Relaxed structures from a DFT study of the aqueous cleavage of the Si-O bond of Si(CH3)2(OH)-OH (a cluster model of a low-k organosilicate) by HF with H3O⁺; 3 further explicit waters, its parts already together

They can include metastable forms and fragments. Learned potentials proposed many of the starting structures.

The reactants' complex (2 C, 1 F, 18 H, 6 O and 1 Si atoms, charge +1, singlet), relaxed in B3LYP-D4 in a continuum of water:
28
pbc="F F F"
C -0.831 -0.427 2.883
Si -0.308 -0.998 1.208
C -0.563 -2.797 0.87
O -1.133 -0.073 0.09
O 1.297 -0.59 0.923
F -1.735 2.273 0.3
O 1.249 0.661 -2.986
O -1.033 -0.8 -2.482
O 2.066 1.316 -0.666
O 0.74 3.406 -0.014
H -0.697 0.662 2.987
H -0.227 -0.923 3.661
H -1.89 -0.668 3.066
H -0.301 -3.044 -0.171
H 0.069 -3.406 1.537
H -1.614 -3.08 1.043
H -1.502 1.297 0.219
H -1.13 -0.351 -0.868
H 1.889 0.118 -3.474
H 2.003 -1.042 1.411
H 1.753 1.044 -1.615
H 0.445 0.098 -2.881
H -0.948 -1.762 -2.587
H -1.812 -0.553 -3.008
H 1.793 0.574 -0.034
H 1.551 2.164 -0.391
H 1.045 3.799 0.819
H -0.178 3.102 0.159

The products' complex (2 C, 1 F, 18 H, 6 O and 1 Si atoms, charge +1, singlet), relaxed in B3LYP-D4 in a continuum of water:
28
pbc="F F F"
C -1.353 -2.574 -0.942
Si 0.129 -1.795 -0.177
C 1.4 -2.928 0.534
O -0.389 -0.673 0.911
O -0.87 2.701 -0.811
F 0.901 -0.955 -1.373
O -0.079 1.26 -2.798
O -2.38 1.125 0.517
O 1.163 3.054 0.704
O 1.4 0.807 2.294
H -1.912 -3.154 -0.189
H -2.027 -1.808 -1.358
H -1.058 -3.258 -1.754
H 1.789 -3.611 -0.239
H 0.96 -3.535 1.342
H 2.245 -2.357 0.952
H -1.74 0.385 0.675
H -0.062 2.861 -0.192
H 0.272 -0.175 1.459
H 0.61 1.675 -3.34
H 0.338 0.467 -2.408
H -0.538 2.164 -1.615
H -1.528 2.092 -0.298
H -3.1 0.742 -0.008
H 1.268 2.289 1.32
H 1.088 3.838 1.27
H 2.295 0.43 2.293
H 1.181 0.935 3.232
